Relaxed structures from a DFT study of the reaction Ge2H6(g) → Ge2H5* + H* (dissociative adsorption) at the two atoms of one dimer (bare Ge and bare Ge) on clean Si(001)-2×1

They can include metastable forms and reference structures, such as a clean host or a free molecule. Learned potentials proposed many of the starting structures, and made any amorphous part.

A slab (Ge4H38Si110), relaxed in r2SCAN+rVV10 with the first 64 atoms held:
152
Lattice="15.3748 0 0 0 15.3748 0 0 0 27.5" pbc="T T F"
H 1.922 0.789 6
H 5.766 0.789 6
H 9.609 0.789 6
H 13.453 0.789 6
H 1.922 3.055 6
H 5.766 3.055 6
H 9.609 3.055 6
H 13.453 3.055 6
H 1.922 4.633 6
H 5.766 4.633 6
H 9.609 4.633 6
H 13.453 4.633 6
H 1.922 6.899 6
H 5.766 6.899 6
H 9.609 6.899 6
H 13.453 6.899 6
H 1.922 8.476 6
H 5.766 8.476 6
H 9.609 8.476 6
H 13.453 8.476 6
H 1.922 10.742 6
H 5.766 10.742 6
H 9.609 10.742 6
H 13.453 10.742 6
H 1.922 12.32 6
H 5.766 12.32 6
H 9.609 12.32 6
H 13.453 12.32 6
H 1.922 14.586 6
H 5.766 14.586 6
H 9.609 14.586 6
H 13.453 14.586 6
Si 1.922 1.922 6.968
Si 5.766 1.922 6.968
Si 9.609 1.922 6.968
Si 13.453 1.922 6.968
Si 1.922 5.766 6.968
Si 5.766 5.766 6.968
Si 9.609 5.766 6.968
Si 13.453 5.766 6.968
Si 1.922 9.609 6.968
Si 5.766 9.609 6.968
Si 9.609 9.609 6.968
Si 13.453 9.609 6.968
Si 1.922 13.453 6.968
Si 5.766 13.453 6.968
Si 9.609 13.453 6.968
Si 13.453 13.453 6.968
Si 0 1.922 8.327
Si 3.844 1.922 8.327
Si 7.687 1.922 8.327
Si 11.531 1.922 8.327
Si 0 5.766 8.327
Si 3.844 5.766 8.327
Si 7.687 5.766 8.327
Si 11.531 5.766 8.327
Si 0 9.609 8.327
Si 3.844 9.609 8.327
Si 7.687 9.609 8.327
Si 11.531 9.609 8.327
Si 0 13.453 8.327
Si 3.844 13.453 8.327
Si 7.687 13.453 8.327
Si 11.531 13.453 8.327
Si 3.905 -0.001 9.682
Si 7.669 0 9.686
Si 11.595 0 9.68
Si 15.358 0 9.686
Si 3.868 3.844 9.688
Si 7.63 3.845 9.691
Si 11.544 3.843 9.687
Si 15.321 3.842 9.679
Si 3.909 7.687 9.679
Si 7.656 7.687 9.679
Si 11.579 7.687 9.677
Si 15.362 7.687 9.683
Si 3.871 11.533 9.685
Si 7.629 11.531 9.689
Si 11.543 11.532 9.686
Si 15.321 11.533 9.679
Si 1.951 -0.001 10.944
Si 9.642 0 10.938
Si 1.899 3.845 10.943
Si 1.956 7.686 10.938
Si 9.621 7.687 10.932
Si 1.902 11.535 10.938
Si 9.585 3.847 10.964
Si 9.583 11.529 10.961
Si 5.789 0 11.142
Si 13.479 -0.001 11.142
Si 13.431 3.832 11.127
Si 5.785 7.687 11.147
Si 13.47 7.687 11.12
Si 13.429 11.544 11.124
Si 5.742 3.852 11.153
Si 5.742 11.524 11.152
Si 1.919 1.922 12.269
Si 9.611 1.913 12.278
Si 1.924 5.765 12.268
Si 9.541 5.783 12.276
Si 1.934 9.613 12.255
Si 9.539 9.594 12.27
Si 1.918 13.452 12.271
Si 9.61 13.461 12.278
Si 13.479 5.761 12.516
Si 13.476 9.614 12.51
Si 5.758 1.92 12.552
Si 13.45 1.921 12.552
Si 5.775 5.772 12.568
Si 5.775 9.604 12.564
Si 5.757 13.455 12.551
Si 13.45 13.453 12.554
Si 11.443 5.747 13.739
Si 11.438 9.626 13.731
Si 3.73 1.82 13.807
Si 11.428 1.79 13.818
Si 0.102 2.027 13.802
Si 7.785 2.011 13.807
Si 0.118 5.666 13.785
Si 7.793 5.786 13.844
Si 3.736 5.89 13.808
Si 3.737 9.487 13.804
Si 7.793 9.588 13.84
Si 0.125 9.713 13.758
Si 0.101 13.338 13.808
Si 7.784 13.363 13.806
Si 3.73 13.555 13.81
Si 11.427 13.581 13.818
Si 8.687 -0.001 14.549
Si 10.478 3.785 14.525
Si 2.848 3.86 14.525
Si 2.851 11.515 14.53
Si 10.473 11.586 14.523
Si 0.978 15.371 14.542
Si 0.922 7.693 14.655
Ge 10.425 7.687 14.713
Si 0.624 3.85 15.247
Si 8.275 3.873 15.192
Si 0.619 11.507 15.246
Si 8.27 11.501 15.191
Si 3.2 0.001 15.258
Si 3.223 7.69 15.302
Si 10.915 15.373 15.292
Ge 8.034 7.69 15.407
H 0.037 7.966 16.207
H 11.73 7.548 16.531
H 12.529 9.818 17.154
H 14.893 5.978 17.591
Ge 14.793 7.494 17.598
Ge 12.544 8.357 17.574
H 0.323 8.127 18.643
H 11.881 8.164 18.93

A slab (Ge4H38Si110), relaxed in r2SCAN+rVV10 with the first 64 atoms held:
152
Lattice="15.3748 0 0 0 15.3748 0 0 0 27.5" pbc="T T F"
H 1.922 0.789 6
H 5.766 0.789 6
H 9.609 0.789 6
H 13.453 0.789 6
H 1.922 3.055 6
H 5.766 3.055 6
H 9.609 3.055 6
H 13.453 3.055 6
H 1.922 4.633 6
H 5.766 4.633 6
H 9.609 4.633 6
H 13.453 4.633 6
H 1.922 6.899 6
H 5.766 6.899 6
H 9.609 6.899 6
H 13.453 6.899 6
H 1.922 8.476 6
H 5.766 8.476 6
H 9.609 8.476 6
H 13.453 8.476 6
H 1.922 10.742 6
H 5.766 10.742 6
H 9.609 10.742 6
H 13.453 10.742 6
H 1.922 12.32 6
H 5.766 12.32 6
H 9.609 12.32 6
H 13.453 12.32 6
H 1.922 14.586 6
H 5.766 14.586 6
H 9.609 14.586 6
H 13.453 14.586 6
Si 1.922 1.922 6.968
Si 5.766 1.922 6.968
Si 9.609 1.922 6.968
Si 13.453 1.922 6.968
Si 1.922 5.766 6.968
Si 5.766 5.766 6.968
Si 9.609 5.766 6.968
Si 13.453 5.766 6.968
Si 1.922 9.609 6.968
Si 5.766 9.609 6.968
Si 9.609 9.609 6.968
Si 13.453 9.609 6.968
Si 1.922 13.453 6.968
Si 5.766 13.453 6.968
Si 9.609 13.453 6.968
Si 13.453 13.453 6.968
Si 0 1.922 8.327
Si 3.844 1.922 8.327
Si 7.687 1.922 8.327
Si 11.531 1.922 8.327
Si 0 5.766 8.327
Si 3.844 5.766 8.327
Si 7.687 5.766 8.327
Si 11.531 5.766 8.327
Si 0 9.609 8.327
Si 3.844 9.609 8.327
Si 7.687 9.609 8.327
Si 11.531 9.609 8.327
Si 0 13.453 8.327
Si 3.844 13.453 8.327
Si 7.687 13.453 8.327
Si 11.531 13.453 8.327
Si 3.892 -0.001 9.681
Si 7.665 0.006 9.695
Si 11.595 0.004 9.688
Si 3.846 3.841 9.681
Si 7.622 3.844 9.682
Si 11.567 3.84 9.678
Si 15.325 3.841 9.677
Si 3.889 7.69 9.677
Si 7.661 7.686 9.689
Si 11.6 7.689 9.683
Si 15.367 7.69 9.682
Si 3.858 11.532 9.679
Si 7.626 11.528 9.687
Si 11.546 11.53 9.695
Si 15.315 11.531 9.679
Si 15.367 15.372 9.683
Si 9.595 3.85 10.922
Si 9.642 7.703 10.939
Si 1.895 11.531 10.937
Si 1.947 0.011 10.959
Si 9.64 0.013 10.958
Si 1.888 3.843 10.956
Si 1.946 7.676 10.957
Si 9.575 11.523 10.963
Si 5.776 -0.001 11.137
Si 5.727 3.837 11.127
Si 13.443 3.837 11.132
Si 5.77 7.694 11.128
Si 13.492 7.692 11.133
Si 5.733 11.534 11.135
Si 13.431 11.528 11.141
Si 13.491 15.366 11.136
Si 9.635 5.764 12.241
Si 1.93 1.925 12.286
Si 9.613 1.96 12.288
Si 1.932 5.763 12.284
Si 1.917 9.612 12.261
Si 9.603 9.597 12.309
Si 1.92 13.448 12.262
Si 9.607 13.46 12.281
Si 5.687 1.918 12.541
Si 13.505 1.911 12.537
Si 5.677 5.767 12.513
Si 13.508 5.762 12.522
Si 5.736 9.614 12.541
Si 13.466 9.609 12.549
Si 5.745 13.452 12.546
Si 13.471 13.448 12.551
Si 7.748 5.734 13.643
Si 11.484 1.778 13.797
Si 3.685 1.894 13.827
Si 7.727 1.941 13.757
Si 0.126 2.051 13.83
Si 0.125 5.63 13.824
Si 3.69 5.792 13.822
Si 11.484 5.881 13.755
Si 3.723 9.5 13.804
Si 11.448 9.486 13.819
Si 0.118 9.707 13.805
Si 7.759 9.739 13.791
Si 0.121 13.349 13.807
Si 7.771 13.339 13.805
Si 11.436 13.534 13.798
Si 3.726 13.563 13.807
Si 1 0.015 14.529
Si 10.748 3.838 14.517
Si 0.999 7.665 14.525
Si 2.848 11.531 14.536
Si 10.538 11.506 14.518
Si 8.685 15.34 14.542
Ge 8.556 7.688 14.751
Si 8.398 3.874 14.918
Si 3.066 3.845 15.012
Si 3.22 0.02 15.229
Si 3.223 7.665 15.227
Si 8.316 11.529 15.243
Si 10.91 15.354 15.247
Si 0.632 3.844 15.321
Si 0.627 11.527 15.262
Ge 11.017 7.652 15.424
H 3.722 3.849 16.358
H 7.622 7.466 16.365
Ge 7.69 4.222 17.163
H 6.265 3.708 17.35
Ge 7.645 6.583 17.709
H 8.603 3.564 18.196
H 6.367 7.058 18.389
H 8.883 7.095 18.432

A slab (Ge4H38Si110), relaxed in r2SCAN+rVV10 with the first 64 atoms held:
152
Lattice="15.3748 0 0 0 15.3748 0 0 0 27.5" pbc="T T F"
H 1.922 0.789 6
H 5.766 0.789 6
H 9.609 0.789 6
H 13.453 0.789 6
H 1.922 3.055 6
H 5.766 3.055 6
H 9.609 3.055 6
H 13.453 3.055 6
H 1.922 4.633 6
H 5.766 4.633 6
H 9.609 4.633 6
H 13.453 4.633 6
H 1.922 6.899 6
H 5.766 6.899 6
H 9.609 6.899 6
H 13.453 6.899 6
H 1.922 8.476 6
H 5.766 8.476 6
H 9.609 8.476 6
H 13.453 8.476 6
H 1.922 10.742 6
H 5.766 10.742 6
H 9.609 10.742 6
H 13.453 10.742 6
H 1.922 12.32 6
H 5.766 12.32 6
H 9.609 12.32 6
H 13.453 12.32 6
H 1.922 14.586 6
H 5.766 14.586 6
H 9.609 14.586 6
H 13.453 14.586 6
Si 1.922 1.922 6.968
Si 5.766 1.922 6.968
Si 9.609 1.922 6.968
Si 13.453 1.922 6.968
Si 1.922 5.766 6.968
Si 5.766 5.766 6.968
Si 9.609 5.766 6.968
Si 13.453 5.766 6.968
Si 1.922 9.609 6.968
Si 5.766 9.609 6.968
Si 9.609 9.609 6.968
Si 13.453 9.609 6.968
Si 1.922 13.453 6.968
Si 5.766 13.453 6.968
Si 9.609 13.453 6.968
Si 13.453 13.453 6.968
Si 0 1.922 8.327
Si 3.844 1.922 8.327
Si 7.687 1.922 8.327
Si 11.531 1.922 8.327
Si 0 5.766 8.327
Si 3.844 5.766 8.327
Si 7.687 5.766 8.327
Si 11.531 5.766 8.327
Si 0 9.609 8.327
Si 3.844 9.609 8.327
Si 7.687 9.609 8.327
Si 11.531 9.609 8.327
Si 0 13.453 8.327
Si 3.844 13.453 8.327
Si 7.687 13.453 8.327
Si 11.531 13.453 8.327
Si 3.904 -0.001 9.683
Si 7.668 0 9.686
Si 11.597 0 9.681
Si 15.36 0.002 9.683
Si 3.859 3.843 9.683
Si 7.627 3.846 9.687
Si 11.545 3.845 9.689
Si 15.314 3.842 9.68
Si 3.904 7.688 9.684
Si 7.668 7.687 9.686
Si 11.596 7.687 9.682
Si 15.359 7.686 9.684
Si 3.857 11.532 9.682
Si 7.627 11.529 9.685
Si 11.548 11.531 9.686
Si 15.312 11.532 9.677
Si 1.949 0 10.944
Si 9.641 0 10.937
Si 1.893 3.843 10.942
Si 1.949 7.69 10.945
Si 9.639 7.686 10.939
Si 1.889 11.532 10.937
Si 9.582 11.524 10.95
Si 9.579 3.854 10.958
Si 13.484 -0.001 11.138
Si 5.734 3.839 11.138
Si 13.428 3.84 11.137
Si 5.791 7.687 11.142
Si 13.483 7.687 11.14
Si 5.735 11.534 11.134
Si 13.429 11.534 11.134
Si 5.79 15.373 11.143
Si 1.923 1.923 12.27
Si 9.614 1.919 12.27
Si 1.92 5.765 12.267
Si 9.617 5.782 12.29
Si 1.921 9.612 12.265
Si 9.626 9.598 12.277
Si 1.919 13.453 12.261
Si 9.614 13.453 12.268
Si 13.458 1.92 12.546
Si 5.754 5.76 12.545
Si 13.456 5.759 12.542
Si 5.753 9.616 12.541
Si 13.467 9.615 12.537
Si 13.466 13.454 12.545
Si 5.761 1.92 12.551
Si 5.756 13.45 12.55
Si 3.737 1.812 13.81
Si 11.433 1.811 13.803
Si 0.109 2.022 13.804
Si 7.792 2.018 13.799
Si 7.776 5.633 13.793
Si 0.105 5.659 13.799
Si 3.733 5.871 13.806
Si 11.446 5.875 13.816
Si 3.719 9.522 13.783
Si 11.455 9.501 13.805
Si 0.11 9.735 13.803
Si 7.786 9.737 13.77
Si 0.113 13.329 13.806
Si 7.79 13.353 13.795
Si 3.713 13.54 13.779
Si 11.438 13.568 13.797
Si 2.843 3.841 14.537
Si 10.555 3.846 14.519
Si 0.979 7.698 14.518
Si 10.573 11.53 14.507
Si 0.991 15.361 14.527
Si 8.682 15.372 14.535
Ge 8.621 7.687 14.647
Si 2.917 11.531 14.707
Si 8.332 3.832 15.242
Si 3.202 7.703 15.235
Si 8.347 11.532 15.223
Si 3.214 15.355 15.244
Si 10.906 -0.001 15.263
Si 0.621 3.843 15.258
Si 0.588 11.53 15.315
Ge 11.018 7.693 15.434
H 3.53 11.425 16.348
H 6.249 8.968 16.354
H 5.606 12.777 16.375
Ge 4.845 11.774 17.226
Ge 5.913 9.661 17.666
H 4.209 12.453 18.436
H 4.95 8.815 18.485
H 7.181 9.951 18.458
